Relaxed point defects in LuNb11O29 (P1)

Each is one defect in a periodic cell, named by the atoms that it adds and removes. Nearby atoms may have rearranged, and its site needn't be the most stable one. Unless it was free, the lattice is the bulk crystal's, which may come from another functional.

O in place of one Nb atom (Lu3Nb32O88, charge -2, atomic moments summing to 0.9 μB), loosely relaxed in r2SCAN:
123
Lattice="2.0903 11.34 0.0003 -9.2098 7.5588 -0.081 3.8508 -2.663 14.5332" pbc="T T T"
O -5.22 10.717 0.844
O -0.382 3.882 0.878
O -4.263 4.676 0.94
O -6.203 6.967 0.947
O -3.601 8.348 0.905
O -2.796 2.43 0.97
O -2.014 6.215 1.016
O -1.426 10.037 0.988
O 1.078 11.561 1.013
O -2.84 12.314 0.981
O -4.905 14.556 0.962
O 0.325 7.819 1.084
Nb -6.029 5 1.251
O -7.454 9.135 1.318
Nb -4.648 12.527 1.255
O -6.983 12.933 1.32
O -6.198 16.798 1.256
Nb -2.148 4.263 1.377
Nb -8.374 7.513 1.408
Nb -1.706 8.11 1.438
Nb -5.43 8.853 1.378
Nb -0.842 11.876 1.427
Nb -7.07 15.099 1.405
O 1.438 4.864 2.523
O -7.271 11.351 2.934
O -4.759 12.577 3.091
O -4.017 16.34 3.092
O -2.224 4.295 3.193
O -1.68 8.145 3.223
O -5.307 8.832 3.166
O -0.822 11.89 3.212
O 0.757 -0.187 3.294
O 2.177 7.398 3.279
O -0.279 3.952 5.033
O 1.639 1.658 5.145
O -2.699 2.483 5.122
O -1.943 6.264 5.108
O -6.23 6.993 5.087
O -1.288 10.054 5.107
O -5.561 10.789 5.121
O -2.885 12.232 5.123
O -4.835 14.559 5.073
O -4.241 4.707 5.176
O 2.311 5.413 5.207
O 0.34 7.766 5.235
O 3.019 9.197 5.218
Nb -4.674 12.579 5.169
Nb -3.952 16.358 5.165
Nb -2.201 4.44 5.266
O -3.574 8.447 5.288
O 1.042 11.542 5.293
Nb 0.773 -0.166 5.408
Nb 2.147 7.406 5.431
Nb -1.588 8.243 5.38
Nb -5.386 8.792 5.392
Nb -0.864 12.006 5.371
Nb 1.489 3.611 5.489
O -4.836 12.604 7.085
O -4.16 16.371 7.077
O 0.907 -0.136 7.236
O -2.157 4.329 7.194
O -5.577 8.831 7.197
O 1.419 3.597 7.28
O 2.237 7.365 7.253
O -1.576 8.175 7.272
O -0.96 11.95 7.26
O -4.299 4.659 8.926
O -2.935 12.206 9.024
Nb -4.718 12.562 9.012
Nb -4.001 16.345 8.996
Nb -2.294 4.444 9.113
O -3.63 8.468 9.069
O 2.999 9.183 9.142
O -5.562 10.774 9.142
O -4.829 14.541 9.122
O 2.295 5.408 9.17
O -6.234 6.977 9.157
Nb -1.628 8.239 9.211
Nb -0.924 12.016 9.198
Nb 0.73 -0.177 9.337
O 1.604 1.636 9.28
O 0.991 11.543 9.262
Nb 1.433 3.617 9.442
O -0.402 3.958 9.407
O -1.961 6.244 9.364
Nb 2.12 7.393 9.361
O 0.295 7.745 9.362
Nb -5.409 8.787 9.365
O -1.241 10.037 9.435
O -0.575 13.816 9.435
O -4.686 12.551 11.123
O -3.948 16.32 11.097
O 0.886 -0.284 11.152
O 1.678 3.669 11.236
O -2.818 4.454 11.191
O 2.406 7.344 11.164
O -2.033 8.179 11.236
O -5.43 8.814 11.243
O -1.42 11.984 11.24
O -0.699 3.88 12.948
Nb -2.462 4.352 12.959
Nb 4.389 5.015 13.023
O 0.121 7.953 12.989
Nb -1.71 8.094 13.029
Nb 5.136 8.812 13.002
Nb -1.097 11.906 13.026
O 0.694 11.55 13.079
O 3.043 -0.582 13.21
Lu 2.079 7.426 13.226
Lu 2.726 11.195 13.221
O 3.733 3.191 13.295
Lu 1.309 3.64 13.305
O 4.483 6.97 13.259
Nb 3.797 1.226 13.378
O 1.657 1.62 13.636
O 2.456 5.395 13.632
O -2.025 6.202 13.564
O -3.654 8.452 13.583
O 3.182 9.165 13.613
O -0.761 13.785 13.641
O -4.43 4.727 13.682
O -1.463 10.037 13.712
O -3.095 12.228 13.732

O in place of one Nb atom (Lu3Nb32O88, charge -4, atomic moments summing to 0.8 μB), loosely relaxed in r2SCAN:
123
Lattice="2.0903 11.34 0.0003 -9.2098 7.5588 -0.081 3.8508 -2.663 14.5332" pbc="T T T"
O -4.963 10.671 0.644
O -0.338 3.96 0.912
O -6.189 6.982 0.907
O -4.795 14.58 0.899
O -2.721 2.467 0.968
O -4.245 4.697 0.955
O -2.007 6.227 0.991
O 0.303 7.807 1.027
O -3.674 8.33 1.016
O -1.488 10.049 0.953
O 0.981 11.522 1.034
O -2.933 12.416 1.015
Nb -6.028 5.018 1.247
O -7.562 9.048 1.232
O -6.819 13.141 1.217
O -6.179 16.774 1.245
Nb -2.145 4.301 1.393
Nb -8.522 7.412 1.401
Nb -1.812 8.145 1.426
Nb -5.598 8.937 1.432
Nb -1.122 11.95 1.417
Nb -4.974 12.51 1.36
Nb -7.113 15.023 1.404
O -6.414 10.96 2.384
O -7.486 11.183 3.072
O -4.021 16.363 3.114
O -2.236 4.33 3.211
O -1.679 8.161 3.223
O -5.361 8.683 3.201
O -0.996 11.923 3.219
O -4.635 12.694 3.172
O 0.727 -0.197 3.312
O 2.152 7.465 3.31
O -2.705 2.495 5.115
O -0.304 3.955 5.082
O -1.963 6.269 5.119
O -6.251 6.99 5.146
O -1.28 10.058 5.12
O -5.544 10.788 5.104
O -4.842 14.575 5.135
Nb -3.972 16.361 5.149
O 1.634 1.641 5.207
O -4.256 4.706 5.194
O 2.315 5.423 5.208
Nb -4.68 12.586 5.218
Nb -2.232 4.448 5.296
O 0.321 7.753 5.259
O -3.58 8.459 5.314
O 3.016 9.202 5.251
O 1.027 11.554 5.264
O -2.895 12.22 5.283
Nb 0.761 -0.163 5.407
Nb 1.481 3.618 5.441
Nb 2.135 7.409 5.414
Nb -1.599 8.247 5.367
Nb -5.399 8.793 5.409
Nb -0.869 12.012 5.352
O -4.899 12.611 7.126
O -4.149 16.389 7.096
O 0.834 -0.138 7.25
O 1.467 3.609 7.248
O -2.205 4.345 7.215
O -5.588 8.849 7.206
O 2.217 7.379 7.254
O -1.573 8.171 7.27
O -0.902 11.959 7.265
O -4.302 4.687 8.959
O -3.644 8.477 9.02
O -2.937 12.22 9
Nb -4.014 16.365 8.996
O 2.994 9.2 9.146
Nb -4.723 12.579 9.055
O -4.822 14.555 9.119
Nb -2.315 4.456 9.157
O 2.28 5.422 9.173
O -6.237 6.995 9.156
Nb -1.654 8.251 9.211
O -5.559 10.785 9.163
Nb -0.929 12.023 9.202
Nb 0.729 -0.163 9.349
O 1.608 1.644 9.258
O 0.992 11.56 9.335
Nb 1.431 3.628 9.402
O -0.404 3.96 9.359
O -1.93 6.251 9.374
Nb 2.106 7.411 9.351
O 0.286 7.77 9.395
Nb -5.416 8.8 9.403
O -1.234 10.046 9.421
O -0.568 13.826 9.433
O 2.461 7.352 11.141
O -4.691 12.58 11.135
O -3.969 16.355 11.116
O 0.947 -0.263 11.161
O 1.66 3.65 11.203
O -2.815 4.458 11.208
O -2.145 8.212 11.2
O -1.442 12.003 11.236
O -5.397 8.813 11.258
O 0.134 7.82 12.654
O -0.675 3.958 12.928
O 0.752 11.652 12.93
Nb -2.454 4.373 12.995
Nb -1.65 8.104 12.968
Nb 5.101 8.844 13.025
Nb -1.055 11.907 13.021
Nb 4.393 5.045 13.054
O 3.068 -0.551 13.248
O 4.418 7.005 13.242
Lu 2.073 7.44 13.2
Lu 2.748 11.245 13.228
O 3.751 3.209 13.269
Lu 1.326 3.644 13.274
Nb 3.842 1.25 13.464
O -2.07 6.235 13.541
O 2.418 5.411 13.631
O -3.605 8.491 13.602
O 3.125 9.208 13.62
O -1.363 10.024 13.585
O -0.711 13.809 13.636
O 1.688 1.646 13.654
O -4.478 4.689 13.671
O -3.071 12.329 13.678

Lu in place of one O atom (Lu4Nb33O86, charge +3), loosely relaxed in r2SCAN:
123
Lattice="2.0903 11.34 0.0003 -9.2098 7.5588 -0.081 3.8508 -2.663 14.5332" pbc="T T T"
O -4.213 4.637 0.7
O -3.538 8.505 0.938
O -2.826 12.292 0.915
O -4.864 14.55 0.906
O -2.729 2.459 1.014
O -0.331 3.996 1
Nb -6.003 5.024 1.016
O -2.106 6.263 0.974
O -1.354 10.026 1.026
O -5.569 10.872 1.029
O 1.102 11.556 1.029
O -6.145 7.101 1.138
O 0.358 7.751 1.082
Nb -4.625 12.623 1.221
O -6.123 16.826 1.229
Nb -2.244 4.336 1.349
O -7.563 9.228 1.325
O -6.909 13.036 1.319
Nb -5.303 8.917 1.35
Nb -8.425 7.448 1.52
Nb -1.575 8.109 1.469
Nb -7.731 11.238 1.451
Nb -0.861 11.878 1.457
Nb -7.016 15.017 1.451
O -3.93 16.366 2.983
O -2.258 4.388 3.146
O -4.663 12.625 3.059
O -5.303 8.941 3.172
O -0.841 11.844 3.237
O 1.432 3.657 3.315
O 2.226 7.5 3.315
O -1.591 8.134 3.255
O 0.697 -0.138 3.366
Nb -3.937 16.38 4.874
O -2.657 2.477 5
O -6.208 7.046 5.044
Nb -4.632 12.594 5.05
O -4.243 4.704 5.102
O -1.948 6.276 5.145
O -5.525 10.815 5.089
O -4.8 14.574 5.078
Nb -2.229 4.465 5.186
O 2.352 5.453 5.22
Nb -5.327 8.814 5.224
O -1.282 10.072 5.229
O -2.855 12.255 5.197
O 1.642 1.663 5.276
O -0.337 3.993 5.305
O 0.398 7.793 5.292
O -3.543 8.461 5.288
O 3.105 9.224 5.27
Nb -1.502 8.251 5.402
O 1.069 11.53 5.374
Nb -0.808 12.042 5.389
Nb 0.816 -0.141 5.546
Nb 1.497 3.647 5.489
Nb 2.217 7.424 5.504
O -4.865 12.584 7.04
O -4.005 16.452 7.018
O -5.575 8.882 7.149
O -2.401 4.199 7.158
O 1.605 3.663 7.313
O 2.313 7.41 7.33
O -1.528 8.042 7.315
O -0.865 12.138 7.333
O 0.882 -0.166 7.368
Nb -4.819 12.567 8.846
Nb -4.066 16.462 8.804
Nb -2.319 4.318 8.962
O -3.588 8.472 9.003
Nb -5.38 8.816 9.034
O -2.919 12.566 9.029
O -4.349 4.585 9.244
O 2.356 5.469 9.21
O -6.223 7.032 9.197
Nb -1.648 8.039 9.211
O 3.06 9.221 9.215
O -5.513 10.798 9.205
Nb -0.939 11.863 9.193
O -4.695 14.574 9.197
O 1.602 1.675 9.298
O -0.425 3.952 9.295
O -1.321 10.064 9.32
Nb 1.416 3.649 9.398
Nb 2.133 7.455 9.434
Nb 0.727 -0.094 9.457
O -2.057 6.15 9.474
O 0.298 7.794 9.462
O 0.974 11.68 9.476
O -0.72 13.97 9.815
Lu -2.814 14.14 10.597
O -5.335 8.808 11.125
O 0.986 -0.271 11.243
O 1.676 3.734 11.196
O 2.439 7.38 11.224
O -2.083 8.219 11.219
O -1.695 12.114 11.225
O -4.501 12.767 11.19
O -3.846 16.093 11.223
O -0.788 4.096 12.658
O 0.645 11.466 12.805
Nb 3.728 1.27 13.013
Nb -1.786 8.127 13.006
Nb -1.135 11.827 12.962
Nb 4.376 5.041 13.093
O 0.03 7.914 13.11
Nb 5.131 8.833 13.1
O 3.066 -0.573 13.232
O 3.71 3.226 13.216
Lu 1.239 3.687 13.227
Lu 2.033 7.455 13.273
Lu 2.665 11.218 13.291
O 4.489 6.99 13.398
O -0.785 13.684 13.521
O 1.743 1.638 13.58
Nb -2.333 4.302 13.584
O -4.338 4.696 13.601
O 2.416 5.409 13.652
O -3.752 8.509 13.708
O 3.167 9.195 13.663
O -1.49 10.012 13.674
O -3.092 12.275 13.729
O -2.037 6.323 13.767

Lu in place of one O atom (Lu4Nb33O86, charge +5), loosely relaxed in r2SCAN:
123
Lattice="2.0903 11.34 0.0003 -9.2098 7.5588 -0.081 3.8508 -2.663 14.5332" pbc="T T T"
O -4.226 4.656 0.845
O -6.226 6.985 0.836
O -2.085 6.231 0.942
O -3.575 8.388 0.882
O 1.186 11.496 0.941
O -2.786 12.246 0.918
O -2.71 2.441 0.994
O -0.301 3.969 0.993
O -1.351 10.005 1.007
O -5.536 10.774 1.017
O -4.806 14.533 0.962
O 0.35 7.704 1.083
Nb -4.583 12.542 1.23
Nb -5.327 8.816 1.327
O -7.554 9.14 1.312
O -6.861 12.975 1.318
Nb -3.917 16.285 1.264
O -6.147 16.784 1.284
Nb -2.211 4.323 1.375
Nb -0.782 11.853 1.438
Nb -1.581 8.089 1.451
Nb -7.713 11.182 1.458
Nb -7.042 14.949 1.464
Nb -8.419 7.38 1.625
O -4.637 12.596 3.046
O -6.087 5.116 3.068
O -5.368 8.722 3.112
O -2.193 4.377 3.162
O -1.604 8.111 3.228
O -0.729 11.842 3.208
O 1.417 3.602 3.315
O 2.215 7.452 3.324
O 0.599 -0.143 3.444
O -2.656 2.478 5.005
O -5.51 10.782 5.022
O -4.242 4.688 5.051
O -6.221 7.014 5.116
Nb -4.626 12.569 5.077
O -4.788 14.569 5.07
Nb -3.929 16.362 5.117
Nb -2.198 4.463 5.218
O 2.373 5.425 5.22
O -1.95 6.274 5.159
O -3.548 8.463 5.216
O -1.264 10.08 5.165
O -2.846 12.238 5.161
O 1.652 1.64 5.292
O 0.377 7.766 5.302
Nb -5.335 8.798 5.278
O 3.076 9.212 5.316
O -0.328 3.985 5.36
Nb -1.516 8.269 5.376
Nb -0.801 12.046 5.405
Nb 1.512 3.627 5.505
Nb 2.194 7.405 5.506
O 1.065 11.536 5.466
Nb 0.808 -0.155 5.613
O -4.813 12.568 7.047
O -3.97 16.42 7.083
O -2.504 4.258 7.177
O -5.525 8.891 7.157
O 1.646 3.642 7.32
O 2.323 7.384 7.326
O -1.589 8.138 7.297
O -0.891 12.149 7.347
O 0.905 -0.152 7.425
Nb -4.795 12.626 8.871
Nb -4.104 16.539 8.913
Nb -2.345 4.404 8.978
O -3.586 8.609 9.073
Nb -5.375 8.9 9.089
O -2.909 12.616 9.107
O 2.357 5.498 9.206
O -6.222 7.098 9.183
Nb -1.642 8.121 9.184
O 3.021 9.272 9.217
O -5.52 10.854 9.243
Nb -0.955 11.942 9.213
O -4.718 14.603 9.201
O 1.594 1.737 9.307
O -0.439 4.068 9.261
Nb 1.4 3.725 9.401
O -4.398 4.698 9.389
Nb 2.121 7.502 9.417
O 0.289 7.855 9.404
O -1.31 10.142 9.382
Nb 0.701 -0.006 9.486
O -2.096 6.249 9.466
O 0.968 11.79 9.536
O -2.833 2.718 9.801
Lu -2.796 14.252 10.701
O -4.261 16.25 11.093
O 1.663 3.741 11.208
O 2.367 7.37 11.215
O -2.022 8.278 11.237
O -5.365 8.788 11.155
O -4.488 12.784 11.206
O 1.046 -0.239 11.257
O -1.632 12.26 11.323
O -0.885 4.016 12.43
O -4.213 4.338 12.467
O 0.675 11.545 12.861
Nb 3.739 1.267 13.045
Nb -1.798 8.156 13.011
Nb 5.068 8.834 12.966
Nb -1.099 11.905 13.042
Nb 4.398 5.026 13.094
O 3.782 3.206 13.246
Lu 1.175 3.689 13.212
Nb -2.458 4.35 13.249
O -0.029 7.735 13.23
O 3.217 -0.638 13.321
Lu 2.009 7.433 13.262
Lu 2.674 11.221 13.282
O 4.572 6.994 13.384
O 1.753 1.635 13.572
O 2.433 5.387 13.613
O 3.18 9.182 13.598
O -2.174 6.212 13.659
O -3.719 8.494 13.724
O -1.407 10.024 13.664
O -0.623 13.754 13.744
O -3.051 12.304 13.767

Lu in place of one O atom (Lu4Nb33O86, charge -1), loosely relaxed in r2SCAN:
123
Lattice="2.0903 11.34 0.0003 -9.2098 7.5588 -0.081 3.8508 -2.663 14.5332" pbc="T T T"
O -3.359 8.761 0.726
O -2.805 11.879 0.759
O -4.343 4.739 0.886
O -6.254 7.032 0.938
O -4.866 14.561 0.949
O -2.895 2.469 0.991
O -0.508 3.981 1.028
O -2.15 6.278 1.021
Nb -5.205 8.945 1.017
Nb -4.591 12.388 1.027
O 0.405 7.582 1.132
O -1.037 9.967 1.062
O 1.158 11.692 1.102
O -7.43 9.326 1.246
Nb -7.921 11.234 1.201
O -6.806 12.847 1.212
Nb -4.061 16.382 1.305
O -6.238 16.787 1.284
Nb -2.471 4.36 1.436
Nb -8.316 7.468 1.411
Nb -0.812 11.878 1.44
Nb -6.945 14.892 1.439
Nb -1.496 8.1 1.467
O -5.227 8.745 3.074
O -4.582 12.567 3.079
O -4.01 16.356 3.12
O 1.406 3.663 3.18
O -2.427 4.358 3.212
O -1.67 8.144 3.232
Lu -5.749 10.801 3.183
O -0.943 11.938 3.214
O 0.926 -0.079 3.275
O 2.301 7.282 3.296
O -2.636 2.494 5.146
O -1.943 6.263 5.111
O -6.271 6.966 5.078
O 0.385 7.671 5.119
O -1.205 10.033 5.122
O 1.097 11.563 5.13
O -4.877 14.592 5.106
O 1.691 1.701 5.158
O -0.383 3.964 5.18
O 2.362 5.338 5.211
Nb -5.285 8.68 5.164
O 2.969 9.204 5.234
Nb -4.579 12.639 5.181
Nb -4.008 16.352 5.228
O -4.288 4.679 5.259
O -3.495 8.395 5.343
O -5.38 10.742 5.257
O -2.801 12.253 5.252
Nb 0.801 -0.145 5.443
Nb -2.3 4.475 5.395
Nb -1.477 8.223 5.424
Nb -0.803 12.01 5.37
Nb 1.378 3.631 5.547
Nb 2.178 7.365 5.514
O -5.676 8.726 7.075
O -4.841 12.727 7.118
O -4.215 16.39 7.121
O 0.813 -0.113 7.259
O 1.387 3.647 7.342
O -2.194 4.417 7.276
O 2.128 7.358 7.32
O -1.398 8.15 7.295
O -0.8 11.905 7.255
O -3.596 8.494 8.83
Nb -5.404 8.8 8.925
O -4.301 4.69 8.963
O -2.904 12.221 8.99
Nb -4.708 12.59 8.987
Nb -4.008 16.361 9.036
O -6.247 6.99 9.148
O -5.556 10.787 9.056
O 1.595 1.653 9.223
Nb -2.294 4.48 9.211
Nb -1.622 8.267 9.245
O 2.97 9.198 9.223
Nb -0.916 12.033 9.178
O -4.856 14.575 9.191
O 2.302 5.427 9.289
Nb 0.736 -0.154 9.387
O -2.645 2.494 9.397
O 1.002 11.558 9.375
Nb 1.441 3.622 9.47
O -0.397 3.996 9.498
O -1.956 6.277 9.476
Nb 2.127 7.408 9.533
O 0.295 7.759 9.521
O -1.224 10.056 9.487
O -5.382 8.819 11.054
O -4.645 12.564 11.127
O -3.952 16.358 11.135
O 0.963 -0.193 11.2
O -2.86 4.42 11.231
O -2.366 8.285 11.166
O -1.368 12.051 11.24
O 1.729 3.552 11.266
O 2.395 7.387 11.342
O -0.005 7.804 12.665
Nb 3.63 1.293 12.925
Nb -1.777 8.142 12.903
O -0.678 4.081 13.039
Nb -2.492 4.349 12.994
Nb 4.442 5.048 13.01
Nb 5.123 8.823 13.022
Nb -1.086 11.944 13.012
Lu 2.727 11.188 13.238
O 0.704 11.565 13.161
O 3.031 -0.544 13.256
O 3.752 3.207 13.298
Lu 1.333 3.71 13.295
O 4.599 6.972 13.335
Lu 1.915 7.458 13.417
O 1.685 1.649 13.586
O 2.522 5.435 13.625
O -2.09 6.281 13.577
O 3.185 9.149 13.632
O -1.406 9.988 13.573
O -0.768 13.83 13.618
O -4.415 4.825 13.71
O -3.832 8.507 13.667
O -3.042 12.202 13.711

Lu in place of one Nb atom (Lu4Nb32O87, charge -2), loosely relaxed in r2SCAN:
123
Lattice="2.0903 11.34 0.0003 -9.2098 7.5588 -0.081 3.8508 -2.663 14.5332" pbc="T T T"
O -0.466 4.008 0.868
O -4.244 4.667 0.881
O -6.184 6.985 0.942
O -3.556 8.49 0.935
O -5.458 10.781 0.935
O -2.854 12.249 0.926
O -4.79 14.581 0.937
O -2.791 2.459 1.007
O -2.118 6.266 0.965
O 0.356 7.738 1.041
O -1.371 10.022 1.015
O 1.062 11.532 1.052
Nb -6.013 5.018 1.262
Nb -5.359 8.809 1.299
O -7.516 9.075 1.322
Nb -4.656 12.588 1.288
O -6.775 13.097 1.326
O -6.126 16.759 1.255
Nb -2.245 4.336 1.414
Nb -8.421 7.395 1.447
Nb -1.591 8.093 1.424
Lu -7.724 11.194 1.383
Nb -0.877 11.893 1.436
Nb -7.03 14.988 1.447
O -5.37 8.808 3.112
O -4.668 12.577 3.103
O -3.97 16.361 3.081
O -2.181 4.347 3.213
O -1.565 8.106 3.207
O -0.86 11.906 3.218
O 0.731 -0.212 3.323
O 2.138 7.49 3.322
O 1.46 3.617 3.495
O -2.685 2.494 5.105
O -4.282 4.675 5.129
O -1.996 6.28 5.113
O -6.227 6.993 5.066
O -1.279 10.054 5.105
O -5.487 10.771 5.114
O -4.837 14.561 5.059
O -3.569 8.46 5.169
Nb -5.367 8.796 5.249
O 3.044 9.194 5.241
O -2.871 12.245 5.167
Nb -4.671 12.57 5.232
Nb -3.981 16.353 5.205
O 1.649 1.605 5.299
O 2.355 5.441 5.284
O 0.339 7.738 5.296
O 1.046 11.55 5.296
Nb 1.444 3.622 5.36
Nb -2.265 4.458 5.356
Nb -1.556 8.234 5.37
Nb -0.856 12.016 5.376
Nb 0.776 -0.165 5.476
O -0.389 3.985 5.463
Nb 2.168 7.399 5.473
O -5.507 8.778 7.131
O -4.794 12.643 7.121
O -4.115 16.376 7.106
O 0.85 -0.231 7.299
O 1.697 3.585 7.295
O -2.425 4.422 7.26
O 2.267 7.432 7.295
O -1.62 8.19 7.263
O -0.918 11.965 7.269
O -2.91 12.227 9.037
Nb -4.013 16.351 9.047
O -4.326 4.666 9.07
O -3.605 8.45 9.057
Nb -5.389 8.79 9.085
O -5.494 10.765 9.147
Nb -4.695 12.567 9.06
O 1.62 1.613 9.22
Nb -2.306 4.473 9.17
O 2.334 5.431 9.194
O -6.228 6.985 9.158
Nb -1.587 8.247 9.194
O 3.017 9.187 9.229
Nb -0.897 12.033 9.2
O -4.83 14.553 9.161
Nb 1.427 3.616 9.254
O -0.41 3.977 9.254
O 0.309 7.748 9.34
O 1.005 11.555 9.347
Nb 0.748 -0.167 9.397
O -1.941 6.269 9.43
Nb 2.145 7.388 9.396
O -1.227 10.047 9.436
O -2.641 2.491 9.451
O 1.676 3.628 11.107
O -5.414 8.789 11.135
O -4.655 12.6 11.142
O -3.984 16.355 11.147
O 0.941 -0.251 11.213
O -2.795 4.464 11.231
O 2.358 7.368 11.215
O -2.078 8.229 11.226
O -1.424 12.007 11.232
Nb -2.471 4.377 13.003
Nb 4.42 5.054 13.044
Nb -1.776 8.15 13.007
Nb 5.117 8.829 13.046
Nb -1.092 11.929 13.007
Nb 3.686 1.271 13.055
Lu 1.348 3.674 13.144
O -0.669 4.066 13.061
O 0.027 7.825 13.059
O 0.699 11.571 13.052
O 3.044 -0.571 13.29
O 3.753 3.226 13.257
O 4.457 6.997 13.303
Lu 2.032 7.444 13.268
Lu 2.705 11.212 13.266
O 1.69 1.644 13.535
O 2.46 5.413 13.631
O -2.124 6.263 13.638
O -3.761 8.507 13.616
O -1.436 10.038 13.639
O -0.709 13.815 13.613
O -4.446 4.714 13.706
O 3.157 9.182 13.652
O -3.053 12.302 13.71

Nb in place of one O atom (Lu3Nb34O86, charge +1), loosely relaxed in r2SCAN:
123
Lattice="2.0903 11.34 0.0003 -9.2098 7.5588 -0.081 3.8508 -2.663 14.5332" pbc="T T T"
O -4.323 4.72 0.858
O -3.454 8.579 0.858
O -2.816 12.088 0.873
O -2.811 2.467 0.994
O -2.095 6.249 1.004
O -6.263 7.031 0.993
O 0.402 7.697 1.041
Nb -5.266 8.918 1.038
O -1.223 9.997 1.018
O 1.109 11.572 1.044
O -4.872 14.563 1.016
Nb -4.62 12.443 1.067
O -0.456 3.995 1.179
O -7.591 9.277 1.207
Nb -7.86 11.211 1.151
O -6.918 12.929 1.208
Nb -4.023 16.377 1.324
O -6.196 16.772 1.292
Nb -8.37 7.433 1.432
Nb -1.513 8.092 1.432
Nb -0.824 11.878 1.44
Nb -6.985 14.923 1.439
Nb -2.446 4.353 1.456
O -5.36 8.733 3.047
Nb -5.511 10.783 3.021
O -7.394 11.131 3.097
O -4.639 12.625 3.089
O -3.963 16.362 3.129
O -2.462 4.375 3.225
O -1.549 8.11 3.205
O -0.86 11.921 3.212
O 0.832 -0.094 3.295
O 2.193 7.336 3.3
O -2.64 2.495 5.12
O -0.331 3.97 5.06
O -1.949 6.27 5.113
O -6.259 6.964 5.083
O -3.547 8.435 5.108
O -1.276 10.062 5.082
O -4.856 14.6 5.087
O 1.675 1.668 5.203
O 2.363 5.38 5.217
Nb -5.341 8.699 5.156
O 3.003 9.203 5.219
O -5.432 10.766 5.174
O 1.063 11.533 5.244
O -2.843 12.265 5.157
Nb -4.616 12.659 5.243
O -4.257 4.685 5.267
O 0.366 7.745 5.251
Nb -1.522 8.246 5.348
Nb -3.969 16.353 5.263
Nb -2.254 4.467 5.381
Nb -0.831 12.024 5.372
Nb 0.778 -0.158 5.469
Nb 1.419 3.631 5.504
Nb 2.174 7.395 5.487
O -5.526 8.735 7.064
O -4.79 12.704 7.126
O -4.187 16.375 7.134
O -1.615 8.196 7.231
O 0.872 -0.16 7.28
O 1.412 3.645 7.296
O -2.166 4.381 7.259
O 2.259 7.362 7.294
O -0.894 11.948 7.256
O -4.286 4.67 8.983
O -3.606 8.469 9.01
Nb -5.391 8.788 8.951
O -2.904 12.224 9.049
O -6.223 6.984 9.146
Nb -1.582 8.258 9.147
O -5.537 10.78 9.067
Nb -4.684 12.575 9.055
Nb -3.98 16.35 9.069
O 1.623 1.644 9.182
Nb -2.264 4.473 9.189
O 3.009 9.196 9.248
Nb -0.881 12.03 9.177
O -4.838 14.561 9.205
O 2.32 5.409 9.254
O 0.313 7.753 9.308
O 1.018 11.538 9.345
Nb 0.758 -0.162 9.396
O -2.634 2.489 9.42
Nb 1.455 3.611 9.446
O -1.95 6.276 9.428
Nb 2.144 7.396 9.429
O -1.233 10.048 9.434
O -0.377 3.989 9.452
O -5.423 8.825 11.066
O -4.677 12.549 11.144
O -3.948 16.373 11.146
O 0.983 -0.14 11.213
O -2.804 4.433 11.226
O -2.108 8.237 11.18
O -1.361 12.021 11.233
O 1.703 3.525 11.25
O 2.274 7.375 11.255
Nb 3.595 1.298 12.926
Nb -2.513 4.349 12.997
Nb 4.423 5.046 13.039
Nb -1.838 8.162 12.954
Nb 5.117 8.829 13.041
Nb -1.102 11.954 13.007
O -0.694 4.171 13.135
O -0.053 7.816 13.233
O 0.664 11.491 13.182
O 3.082 -0.549 13.302
O 3.773 3.195 13.323
Lu 1.298 3.696 13.285
O 4.497 6.986 13.286
Lu 1.992 7.446 13.319
Lu 2.694 11.2 13.253
O 1.71 1.637 13.608
O 2.48 5.409 13.623
O -2.196 6.3 13.627
O 3.172 9.178 13.618
O -1.493 10.016 13.638
O -0.726 13.817 13.619
O -4.436 4.742 13.711
O -3.816 8.518 13.674
O -3.042 12.264 13.705
